Relaxed structures from a DFT study of an N vacancy near the interface of Si3N4 on Si(111)

They can include metastable forms and reference structures, such as a clean host or a free molecule. Learned potentials proposed many of the starting structures, and made any amorphous part.

A periodic cell (H25N82Si172, net moment 1 μB), relaxed in r2SCAN:
279
Lattice="11.5491 0 0 0 13.3358 0 -0.9832 0.6514 26.3475" pbc="T T T"
Si 7.492 6.547 0.406
Si 1.624 3.42 0.497
Si 3.626 6.937 0.566
Si 11.244 0.341 0.727
Si 5.306 3.629 0.692
Si 1.807 10.199 0.664
Si 5.701 10.235 0.718
Si 3.512 0.226 0.781
Si 11.245 6.85 0.841
Si 9.387 3.444 0.962
Si 9.335 10.28 0.961
Si 7.514 0.222 1.143
Si 1.69 5.705 1.261
Si 7.496 8.884 1.388
Si 11.351 9.122 1.446
Si 5.492 5.797 1.491
Si 3.707 9.117 1.456
Si 1.595 12.424 1.486
Si 5.488 12.441 1.547
Si 3.509 2.429 1.573
Si 7.301 2.522 1.585
Si 9.35 5.707 1.589
Si 11.34 2.44 1.714
Si 9.451 12.465 1.815
Si 1.712 5.709 3.717
Si 7.471 9.014 3.794
Si 3.659 9.081 3.818
Si 11.352 9.099 3.837
Si 3.581 2.427 3.919
Si 7.41 2.459 3.931
Si 9.362 5.744 3.934
Si 5.542 5.781 3.869
Si 1.652 12.429 3.865
Si 5.505 12.441 3.889
Si 11.323 2.414 4.024
Si 9.441 12.432 4.096
Si 1.722 7.935 4.562
Si 9.412 7.98 4.637
Si 3.591 11.3 4.611
Si 7.439 11.279 4.605
Si 1.691 1.292 4.743
Si 5.509 1.321 4.705
Si 3.61 4.65 4.66
Si 7.432 4.658 4.723
Si 11.331 4.66 4.657
Si 5.547 7.982 4.675
Si 11.353 11.288 4.749
Si 9.345 1.344 4.754
Si 1.714 7.933 6.949
Si -0.243 4.631 7.022
Si 3.617 4.623 7.039
Si 5.531 7.977 7.03
Si 9.39 7.963 6.997
Si 3.607 11.298 6.956
Si 7.427 11.3 6.979
Si 1.694 1.297 7.09
Si 5.53 1.313 7.057
Si 9.35 1.312 7.102
Si 7.452 4.64 7.065
Si -0.219 11.316 7.073
Si 1.707 10.169 7.73
Si 9.364 10.198 7.722
Si 1.67 3.536 7.849
Si -0.221 6.848 7.763
Si 3.623 6.832 7.815
Si 7.447 6.864 7.802
Si 5.511 10.206 7.801
Si 3.626 13.493 7.798
Si -0.249 0.218 7.866
Si 5.549 3.529 7.88
Si 9.37 3.524 7.871
Si 7.418 13.511 7.868
Si 1.702 10.193 10.05
Si 9.358 10.191 10.043
Si -0.221 6.83 10.109
Si 7.424 6.843 10.149
Si 3.642 13.475 10.131
Si 1.654 3.533 10.226
Si 9.353 3.492 10.246
Si 3.639 6.799 10.18
Si 5.505 10.201 10.165
Si -0.246 13.573 10.23
Si 5.578 3.52 10.261
Si 7.408 13.496 10.262
Si -0.243 9.089 10.716
Si 3.616 2.369 10.832
Si 3.569 9.037 10.846
Si 7.451 9.077 10.846
Si 9.364 5.752 10.872
Si 1.703 12.408 10.88
Si 9.38 12.379 10.885
Si 1.692 5.767 11.013
Si -0.272 2.461 11.127
Si 5.557 5.734 11.118
Si 5.481 12.372 11.117
Si 7.454 2.357 11.169
Si -0.273 9.084 13.002
Si 3.597 2.35 13.125
Si 9.358 5.81 13.188
Si 3.481 9.049 13.158
Si 7.398 9.085 13.164
Si 9.385 12.348 13.204
Si 1.676 12.453 13.215
Si 1.777 5.809 13.401
Si 7.467 2.307 13.639
Si -0.301 2.579 13.557
Si 5.594 5.736 13.56
Si 5.404 12.318 13.557
Si 9.366 8.051 13.872
Si -0.197 11.255 13.886
Si 1.655 1.364 14.027
Si 5.435 8.091 14.011
Si 7.455 11.25 14.025
Si 3.639 4.477 14.083
Si 1.53 8.064 14.077
Si -0.252 5.036 14.202
Si 3.389 11.125 14.181
Si 9.533 1.068 14.292
Si 5.306 1.211 14.331
Si 7.635 4.656 14.328
H 7.646 11.045 15.494
N 9.68 8.225 15.589
N 5.382 8.693 15.636
N 0.15 11.223 15.626
N 1.932 1.447 15.739
N 3.517 3.865 15.683
H 7.074 2.114 15.768
N -0.546 5.868 15.821
N 1.036 8.429 15.801
N 2.996 10.454 15.821
N 9.842 13.574 15.849
N 8.091 4.8 16.024
H 9.367 9.115 15.968
N 4.76 1.221 16.064
H 6.132 8.348 16.232
Si 3.324 2.231 16.309
Si -0.426 7.612 16.311
Si 1.325 10.106 16.326
H 1.522 0.76 16.377
H -0.304 3.159 16.64
Si 9.717 4.997 16.631
Si 4.29 9.563 16.635
Si -0.588 12.392 16.659
N 7.147 2.224 16.779
N 10.269 3.369 16.817
Si 7.1 3.918 17.232
Si 8.748 13.335 17.177
Si 4.024 4.383 17.264
N 7.026 12.99 17.257
Si 5.932 1.135 17.364
N 5.63 4.599 17.488
H 3.219 7.616 17.51
H 8.185 7.842 17.521
N 9.659 11.883 17.646
H 3.502 12.426 17.599
H 2.004 5.443 17.654
N 5.201 10.559 17.689
N 0.636 13.048 17.744
N 3.64 8.497 17.797
N 3.246 2.866 17.888
N 2.947 5.529 18.018
N 10.835 8.144 18.042
N 0.984 10.397 18.026
Si 6.597 11.489 18.038
H 0.306 0.558 18.204
Si 9.636 2.683 18.245
N 9.573 5.788 18.157
N 9.366 1.014 18.412
Si 9.272 7.414 18.392
N 7.838 10.343 18.52
N 3.206 12.153 18.531
N 8.163 3.58 18.606
Si 1.539 11.93 18.726
H 10.059 5.348 18.931
N 5.127 1.417 19.01
Si 0.08 9.326 19.036
H 0.155 3.472 19.105
Si 9.234 11.195 19.123
Si 4.441 11.143 19.191
Si 4.428 8.367 19.302
Si 3.758 2.538 19.444
N -0.589 2.842 19.378
N 6.119 8.1 19.355
H 7.326 1.051 19.542
N 5.879 12.053 19.488
Si 3.085 5.564 19.728
Si 7.333 9.239 19.671
Si 8.689 0.642 19.927
H 1.638 1.71 19.923
N 8.469 7.763 19.982
N 10.335 10.143 20
Si 7.776 4.145 20.135
N 3.709 7.109 20.157
Si 5.578 13.572 20.172
N 4.061 4.145 20.259
N 6.604 5.394 20.266
N 4.112 9.795 20.276
N 8.586 12.306 20.299
Si 6.824 6.995 20.45
N 1.174 8.985 20.35
N 2.446 1.951 20.492
N 1.519 6.09 20.48
N 1.486 11.951 20.464
Si 2.187 7.667 20.816
H 9.072 7.86 20.806
N 9.281 4.461 20.874
Si 10.387 3.114 20.951
N 9.182 1.78 21.141
N 6.766 3.211 21.207
Si 5.505 4.395 21.208
N 7.179 9.925 21.207
N 4.364 12.949 21.273
Si 1.34 10.466 21.387
N 6.575 0.636 21.572
Si 2.761 12.492 21.635
N 0.327 3.878 21.726
Si 7.723 11.538 21.702
Si 0.632 5.539 21.812
Si 10.189 10.089 21.774
Si 7.621 1.948 21.96
Si 3.738 9.613 22.047
N 6.524 7.346 22.12
Si 2.09 1.944 22.206
Si 9.412 5.001 22.45
N 10.668 6.201 22.363
N 2.68 8.218 22.385
N 2.723 10.911 22.351
Si 6.583 8.962 22.538
N 0.125 10.372 22.532
N 9.105 11.16 22.596
Si 5.486 13.132 22.577
N 9.539 8.679 22.729
N 5.176 4.988 22.848
N 2.428 13.661 22.788
N 6.512 11.871 23.002
H 2.518 5.382 23.113
N 5.054 9.52 23.072
N 0.628 1.947 23.195
N 3.352 2.688 23.237
N 8.013 5.419 23.229
N 1.605 5.817 23.248
N 9.984 3.643 23.391
Si 6.463 6.101 23.356
Si 0.136 3.561 23.469
Si 10.383 7.397 23.551
N 7.839 1.918 23.658
Si 1.897 7.479 23.763
Si 8.875 9.912 23.785
Si 3.311 1.077 24.036
Si 4.408 3.855 23.986
N 4.978 13.916 24.018
N 0.325 8.11 24.111
N 7.262 9.525 24.078
Si 5.919 10.64 24.066
Si 0.139 9.862 24.192
Si 6.382 1.539 24.552
Si 9.155 2.699 24.571
Si 0.605 1.743 24.903
N 5.633 3.003 24.854
Si 8.475 5.762 24.875
H 3.827 7.954 24.909
N 10.131 10.107 24.91
H 2.002 11.088 24.938
N 6.834 6.512 25.093
N 0.651 3.52 25.163
H 6.322 3.684 25.173
N 2.896 7.623 25.153
H 4.951 12.263 25.209
N 10.371 1.494 25.346
H 3.369 5.569 25.302
N 1.11 10.74 25.269
N 2.179 1.02 25.392
N 3.896 4.705 25.373
H 10.109 11.017 25.352
N 5.045 11.258 25.372
N 8.595 4.092 25.562
H 7.698 13.343 25.604
N 7.091 0.776 25.857
H 8.193 11.296 25.862

A periodic cell (H25N82Si172, net moment 1 μB), relaxed in r2SCAN:
279
Lattice="11.5491 0 0 0 13.3358 0 -0.9832 0.6514 26.3475" pbc="T T T"
Si 7.269 6.559 0.288
Si 3.565 6.89 0.521
Si 1.614 3.34 0.563
Si 5.242 3.599 0.733
Si 1.85 10.228 0.683
Si 5.691 10.173 0.703
Si 3.526 0.186 0.782
Si 11.263 0.246 0.78
Si 1.545 5.664 1.025
Si 9.317 10.225 0.956
Si 7.477 0.134 1.146
Si 9.249 3.222 1.11
Si 9.216 5.611 1.26
Si 7.469 8.83 1.393
Si 3.696 9.059 1.45
Si 11.381 9.202 1.43
Si 5.397 5.773 1.537
Si 3.49 2.359 1.621
Si 1.625 12.412 1.555
Si 5.463 12.36 1.553
Si 7.16 2.398 1.654
Si 11.31 2.369 1.769
Si 9.432 12.405 1.821
Si 1.599 5.717 3.576
Si 9.356 5.743 3.692
Si 3.631 9.05 3.812
Si 7.437 8.998 3.784
Si 11.33 9.084 3.803
Si 5.478 5.754 3.879
Si 1.647 12.407 3.915
Si 5.482 12.412 3.897
Si 3.548 2.394 3.953
Si 7.354 2.414 3.975
Si 11.307 2.37 4.064
Si 9.415 12.401 4.101
Si 1.683 7.906 4.529
Si 3.514 4.65 4.593
Si 7.433 4.662 4.626
Si 11.267 4.65 4.584
Si 9.39 7.94 4.567
Si 3.579 11.263 4.63
Si 7.414 11.251 4.617
Si 5.466 1.283 4.749
Si 5.519 7.959 4.674
Si 11.33 11.264 4.749
Si 1.672 1.263 4.793
Si 9.314 1.312 4.766
Si 1.689 7.91 6.925
Si 9.374 7.933 6.945
Si 3.561 4.617 6.99
Si 7.45 4.637 6.992
Si 11.27 4.626 6.97
Si 5.511 7.962 7.025
Si 3.593 11.276 6.971
Si 7.409 11.285 6.987
Si 1.675 1.278 7.127
Si 5.502 1.287 7.086
Si 9.327 1.291 7.112
Si -0.237 11.296 7.072
Si -0.246 6.83 7.746
Si 1.687 10.145 7.723
Si 9.348 10.168 7.702
Si 1.632 3.531 7.832
Si 5.526 3.535 7.816
Si 9.347 3.516 7.847
Si 3.598 6.816 7.797
Si 7.434 6.846 7.776
Si 5.498 10.187 7.81
Si 3.604 13.469 7.826
Si -0.273 0.196 7.876
Si 7.4 13.493 7.887
Si 1.69 10.178 10.045
Si 9.35 10.174 10.027
Si -0.237 6.819 10.097
Si 7.416 6.831 10.128
Si 1.637 3.529 10.212
Si 5.569 3.522 10.217
Si 9.341 3.488 10.23
Si 3.625 6.788 10.164
Si 5.497 10.191 10.172
Si 3.63 13.464 10.153
Si -0.261 13.558 10.237
Si 7.399 13.487 10.277
Si -0.254 9.076 10.713
Si 3.609 2.372 10.818
Si 3.559 9.025 10.838
Si 7.447 9.064 10.837
Si 9.351 5.744 10.871
Si 1.689 12.394 10.885
Si 9.368 12.361 10.89
Si 1.68 5.761 11.003
Si -0.284 2.454 11.117
Si 5.548 5.726 11.097
Si 5.474 12.362 11.129
Si 7.441 2.361 11.161
Si -0.272 9.081 13.002
Si 3.611 2.359 13.119
Si 3.481 9.048 13.149
Si 9.354 5.811 13.191
Si 7.405 9.083 13.154
Si 9.383 12.341 13.213
Si 1.675 12.451 13.219
Si 1.778 5.81 13.391
Si -0.292 2.579 13.548
Si 5.591 5.736 13.545
Si 7.473 2.319 13.648
Si 5.407 12.321 13.567
Si 9.369 8.053 13.879
Si -0.194 11.251 13.892
Si 1.67 1.369 14.021
Si 5.441 8.089 13.99
Si 7.454 11.244 14.034
Si 3.639 4.482 14.087
Si 1.534 8.064 14.074
Si -0.248 5.04 14.192
Si 3.394 11.124 14.177
Si 9.544 1.071 14.289
Si 5.321 1.22 14.336
Si 7.628 4.674 14.347
H 7.639 11.032 15.504
N 9.683 8.232 15.599
N 5.403 8.694 15.613
N 0.157 11.218 15.634
N 1.955 1.456 15.733
N 3.518 3.885 15.694
H 7.106 2.186 15.806
N -0.539 5.881 15.808
N 1.045 8.43 15.801
N 3.012 10.449 15.819
N 9.865 13.595 15.853
H 9.365 9.121 15.975
N 4.782 1.242 16.069
N 8.069 4.855 16.052
H 6.158 8.348 16.202
Si 3.34 2.246 16.314
Si -0.419 7.624 16.314
Si 1.341 10.103 16.327
H 1.547 0.766 16.37
H -0.347 3.16 16.617
Si 9.711 5.03 16.615
Si 4.323 9.566 16.619
Si -0.57 12.402 16.656
N 7.147 2.288 16.82
N 10.233 3.393 16.801
Si 8.787 13.378 17.197
Si 7.079 3.981 17.276
Si 4 4.406 17.283
N 7.063 13.034 17.273
Si 5.949 1.168 17.375
N 5.603 4.653 17.517
H 3.243 7.625 17.503
H 8.183 7.816 17.541
H 3.531 12.422 17.555
H 1.948 5.398 17.687
N 5.244 10.573 17.657
N 9.684 11.926 17.667
N 0.667 13.053 17.73
N 3.695 8.492 17.785
N 3.254 2.873 17.897
N 1.015 10.395 18.03
Si 6.631 11.511 18.03
N 2.887 5.514 18.053
N 10.849 8.165 18.055
H 0.325 0.555 18.194
N 9.628 5.803 18.157
Si 9.616 2.76 18.258
N 9.418 1.077 18.422
Si 9.292 7.425 18.404
N 7.867 10.366 18.536
N 3.24 12.159 18.491
N 8.151 3.647 18.663
Si 1.577 11.933 18.706
H 10.322 5.444 18.805
N 5.134 1.442 19.014
H 0.196 3.519 19.099
Si 0.095 9.348 19.052
Si 9.258 11.232 19.139
Si 4.468 11.142 19.154
Si 4.457 8.357 19.301
N -0.636 3.03 19.397
N 6.151 8.113 19.413
Si 3.756 2.568 19.463
N 5.891 12.066 19.473
H 7.377 1.143 19.554
Si 7.372 9.258 19.696
Si 3.054 5.561 19.763
Si 8.727 0.7 19.933
H 1.717 1.514 19.959
N 8.512 7.777 19.995
N 10.366 10.19 20.016
N 3.696 7.107 20.131
Si 7.741 4.188 20.197
N 4.141 9.805 20.243
Si 5.565 13.578 20.155
N 4.047 4.158 20.3
N 6.567 5.42 20.292
N 8.609 12.36 20.299
N 1.186 8.997 20.374
N 1.539 11.965 20.439
N 2.419 2.007 20.504
Si 6.869 7.007 20.506
N 1.497 6.102 20.575
Si 2.209 7.68 20.837
H 9.129 7.891 20.805
Si 10.354 3.242 20.959
N 9.199 4.552 21.041
N 9.197 1.871 21.151
N 7.276 9.939 21.233
N 6.75 3.239 21.266
Si 5.488 4.435 21.273
N 4.365 12.97 21.262
Si 1.393 10.488 21.372
N 6.575 0.64 21.533
Si 2.781 12.496 21.631
Si 7.757 11.576 21.714
Si 10.239 10.189 21.8
Si 7.607 1.945 21.947
N 0.186 3.966 21.869
Si 0.599 5.614 21.945
Si 3.823 9.627 22.022
Si 2.072 1.952 22.22
N 6.702 7.319 22.186
N 2.784 10.913 22.335
N 2.79 8.231 22.362
N 0.181 10.536 22.518
Si 9.338 5.148 22.593
N 10.65 6.284 22.595
Si 6.701 8.954 22.581
N 9.149 11.264 22.612
Si 5.499 13.133 22.554
N 9.651 8.797 22.797
N 2.4 13.667 22.773
N 5.204 5.006 22.901
N 5.152 9.535 23.021
N 6.536 11.899 23.001
N 0.577 1.963 23.203
N 3.338 2.681 23.241
H 2.52 5.425 23.169
N 1.625 5.89 23.327
N 7.856 1.75 23.627
Si 0.093 3.563 23.592
Si 6.439 6.197 23.562
N 8.063 5.5 23.664
Si 10.543 7.615 23.709
N 9.911 3.801 23.752
Si 2.036 7.564 23.775
Si 8.954 10.033 23.828
Si 3.313 1.062 24.022
Si 4.418 3.844 23.999
N 4.966 13.888 23.998
N 0.528 8.317 24.083
N 7.349 9.593 24.1
Si 5.959 10.644 24.06
Si 0.261 10.048 24.178
Si 6.373 1.478 24.55
Si 9.144 2.331 24.651
N 5.659 2.963 24.815
Si 0.628 1.653 24.905
N 10.246 10.264 24.915
Si 9.041 4.893 25.004
N 6.038 6.885 25.012
H 4.031 7.518 24.995
H 2.14 11.18 25.037
N 0.648 3.418 25.24
H 6.348 3.619 25.175
N 3.017 7.606 25.163
H 4.91 12.227 25.202
N 10.436 1.278 25.348
H 3.306 5.459 25.332
N 1.197 10.914 25.292
N 2.199 0.961 25.385
N 3.822 4.59 25.41
N 5.048 11.229 25.361
H 10.218 11.158 25.391
H 7.534 13.167 25.603
N 8.459 3.481 25.756
N 7.068 0.696 25.856
H 8.189 11.275 25.864
Si 10.055 6.747 26.061

A periodic cell (H25N82Si172, net moment 1 μB), relaxed in r2SCAN:
279
Lattice="11.5491 0 0 0 13.3358 0 -0.9832 0.6514 26.3475" pbc="T T T"
Si 11.175 6.764 0.156
Si 1.61 3.364 0.486
Si 7.374 6.5 0.464
Si 3.624 6.912 0.553
Si 11.224 0.258 0.745
Si 5.262 3.585 0.716
Si 1.816 10.198 0.653
Si 5.689 10.19 0.71
Si 3.49 0.17 0.767
Si 9.339 10.207 0.911
Si 9.325 3.255 1.046
Si 1.607 5.694 1.066
Si 7.476 0.144 1.155
Si 11.355 8.995 1.219
Si 9.392 5.633 1.331
Si 7.475 8.842 1.381
Si 3.69 9.081 1.455
Si 1.584 12.383 1.518
Si 3.479 2.364 1.576
Si 5.421 5.742 1.557
Si 5.452 12.38 1.557
Si 7.227 2.431 1.651
Si 11.347 2.366 1.725
Si 9.425 12.386 1.807
Si 1.651 5.683 3.597
Si 11.329 9 3.684
Si 9.371 5.699 3.771
Si 3.634 9.036 3.813
Si 7.45 8.963 3.782
Si 3.55 2.369 3.919
Si 5.503 5.725 3.902
Si 1.632 12.38 3.881
Si 5.478 12.388 3.896
Si 7.367 2.392 3.973
Si 11.304 2.362 4.029
Si 9.423 12.368 4.085
Si 1.686 7.882 4.511
Si 3.542 4.609 4.609
Si 11.303 4.625 4.604
Si 9.406 7.912 4.569
Si 3.569 11.249 4.621
Si 7.418 11.227 4.603
Si 5.468 1.262 4.729
Si 9.326 1.284 4.75
Si 7.446 4.624 4.662
Si 5.524 7.938 4.671
Si 11.33 11.185 4.679
Si 1.666 1.24 4.757
Si 1.692 7.887 6.912
Si 9.383 7.914 6.945
Si -0.259 4.598 6.982
Si 3.578 4.587 7.001
Si 7.457 4.608 7.017
Si 5.518 7.939 7.024
Si -0.234 11.248 7.018
Si 3.591 11.256 6.962
Si 7.412 11.259 6.976
Si 1.677 1.254 7.098
Si 5.506 1.267 7.071
Si 9.337 1.265 7.097
Si -0.238 6.807 7.744
Si 1.688 10.119 7.711
Si 9.353 10.146 7.696
Si 1.646 3.499 7.836
Si 5.535 3.505 7.832
Si 9.361 3.487 7.849
Si 3.602 6.792 7.79
Si 7.443 6.824 7.776
Si 5.499 10.166 7.801
Si 3.605 13.45 7.811
Si -0.266 13.491 7.841
Si 7.405 13.471 7.87
Si 1.69 10.156 10.034
Si 9.354 10.155 10.022
Si -0.233 6.797 10.096
Si 7.423 6.811 10.129
Si 3.631 13.445 10.141
Si 1.645 3.504 10.215
Si 5.575 3.497 10.227
Si 9.349 3.463 10.231
Si 3.628 6.766 10.161
Si 5.499 10.17 10.164
Si -0.257 13.53 10.211
Si 7.402 13.467 10.264
Si -0.252 9.055 10.71
Si 3.614 2.348 10.821
Si 3.56 9.004 10.83
Si 7.45 9.046 10.833
Si 9.357 5.72 10.873
Si 9.372 12.343 10.881
Si 1.691 12.372 10.874
Si 1.683 5.737 11.003
Si -0.278 2.425 11.111
Si 5.554 5.706 11.097
Si 5.475 12.343 11.118
Si 7.448 2.337 11.163
Si -0.273 9.063 12.998
Si 3.615 2.343 13.12
Si 3.48 9.029 13.142
Si 9.356 5.79 13.196
Si 7.405 9.066 13.151
Si 9.383 12.326 13.205
Si 1.674 12.434 13.209
Si 1.778 5.79 13.393
Si -0.291 2.556 13.546
Si 5.6 5.718 13.547
Si 5.407 12.305 13.558
Si 7.476 2.299 13.652
Si 9.369 8.033 13.877
Si -0.196 11.235 13.884
Si 1.673 1.352 14.017
Si 5.439 8.072 13.987
Si 7.454 11.229 14.025
Si 3.646 4.47 14.086
Si 1.533 8.045 14.07
Si -0.248 5.021 14.201
Si 3.392 11.107 14.167
Si 9.543 1.052 14.289
Si 5.325 1.204 14.334
Si 7.636 4.652 14.363
H 7.641 11.019 15.495
N 9.682 8.212 15.597
N 5.393 8.673 15.611
N 0.151 11.203 15.626
N 1.961 1.442 15.726
N 3.53 3.877 15.694
H 7.117 2.184 15.82
N -0.539 5.859 15.819
N 1.042 8.413 15.796
N 3.006 10.435 15.808
N 9.863 13.582 15.854
H 9.368 9.103 15.971
N 4.784 1.229 16.064
N 8.085 4.82 16.066
H 6.145 8.325 16.203
Si 3.344 2.236 16.307
Si -0.42 7.603 16.314
Si 1.336 10.088 16.318
H 1.543 0.764 16.369
Si 9.724 5.003 16.643
Si 4.316 9.555 16.613
H -0.316 3.148 16.669
Si -0.574 12.387 16.65
N 7.15 2.273 16.836
N 10.267 3.381 16.867
Si 8.786 13.371 17.2
Si 7.092 3.961 17.304
Si 4.007 4.393 17.29
N 7.063 13.018 17.258
Si 5.948 1.153 17.371
N 5.61 4.634 17.531
H 3.221 7.624 17.502
H 8.189 7.819 17.545
H 3.531 12.407 17.541
N 5.243 10.559 17.648
H 1.947 5.373 17.684
N 9.684 11.913 17.669
N 0.667 13.043 17.715
N 3.677 8.489 17.782
N 3.248 2.86 17.888
N 1.009 10.382 18.021
Si 6.632 11.497 18.014
N 2.882 5.5 18.057
N 10.848 8.148 18.052
H 0.319 0.538 18.19
N 9.616 5.793 18.174
Si 9.638 2.74 18.317
N 9.409 1.056 18.437
Si 9.29 7.413 18.41
N 7.867 10.35 18.528
N 3.238 12.143 18.477
N 8.166 3.632 18.692
Si 1.575 11.922 18.689
H 10.232 5.401 18.879
N 5.123 1.425 19.005
Si 0.097 9.329 19.044
Si 4.472 11.139 19.147
Si 9.257 11.212 19.137
H 0.17 3.517 19.203
Si 4.444 8.35 19.294
N 6.14 8.1 19.385
H 7.345 1.077 19.528
Si 3.743 2.54 19.452
N -0.63 2.965 19.481
N 5.899 12.055 19.458
Si 7.358 9.244 19.679
Si 3.039 5.55 19.768
Si 8.702 0.677 19.939
H 1.663 1.58 19.924
N 8.491 7.763 20.003
N 10.358 10.155 20.011
N 3.695 7.097 20.131
Si 5.574 13.567 20.143
Si 7.79 4.194 20.235
N 4.149 9.801 20.242
N 4.038 4.137 20.283
N 6.581 5.408 20.309
N 8.605 12.334 20.304
N 1.192 8.987 20.366
N 1.529 11.955 20.419
N 2.414 1.97 20.488
Si 6.841 7.002 20.487
N 1.503 6.099 20.614
Si 2.212 7.674 20.847
H 9.101 7.87 20.82
Si 10.346 3.203 21.055
N 9.253 4.574 21.058
N 9.153 1.837 21.156
Si 5.48 4.399 21.233
N 7.238 9.924 21.22
N 4.368 12.933 21.236
N 6.756 3.235 21.265
Si 1.389 10.483 21.353
N 6.555 0.633 21.534
Si 2.774 12.495 21.602
Si 7.754 11.552 21.703
Si 10.239 10.132 21.792
N 0.307 3.934 21.869
Si 7.585 1.933 21.964
Si 0.669 5.586 22.029
Si 3.817 9.647 22.013
Si 2.043 1.934 22.204
N 6.581 7.34 22.168
N 2.77 10.919 22.321
N 2.804 8.255 22.361
N 0.176 10.507 22.498
Si 5.483 13.111 22.542
Si 6.655 8.968 22.562
N 9.136 11.192 22.594
Si 9.398 5.027 22.687
N 2.406 13.649 22.749
N -0.835 6.178 22.772
N 9.663 8.727 22.817
N 5.152 4.976 22.873
N 6.544 11.887 22.996
H 2.666 5.547 23.117
N 5.123 9.545 23.056
N 0.562 1.864 23.185
N 3.301 2.665 23.241
N 1.748 5.929 23.348
Si 6.414 6.107 23.414
Si 0.047 3.456 23.529
N 9.899 3.544 23.477
N 8.011 5.465 23.489
N 7.78 1.784 23.651
Si 2.068 7.594 23.783
Si 10.572 7.576 23.779
Si 8.949 9.978 23.816
Si 3.282 1.041 24.011
Si 4.362 3.821 24.001
N 4.934 13.854 23.984
N 0.545 8.32 24.103
N 7.332 9.547 24.098
Si 5.969 10.654 24.072
Si 0.269 10.051 24.16
Si 6.322 1.458 24.552
Si 9.076 2.509 24.598
Si 0.574 1.631 24.894
N 5.553 2.913 24.853
N 10.245 10.293 24.887
H 4.004 7.998 25.004
H 2.125 11.239 25.01
N 0.621 3.417 25.175
Si 8.067 5.435 25.226
N 6.535 6.405 25.171
N 3.053 7.69 25.179
H 4.92 12.234 25.203
H 6.221 3.558 25.267
H 3.387 5.549 25.321
N 1.199 10.924 25.268
H 10.208 11.233 25.264
N 2.159 0.942 25.374
N 10.345 1.364 25.352
N 3.849 4.65 25.401
N 5.061 11.237 25.372
N 8.368 3.747 25.642
H 7.6 13.24 25.608
H 8.148 11.273 25.829
N 7.021 0.695 25.862
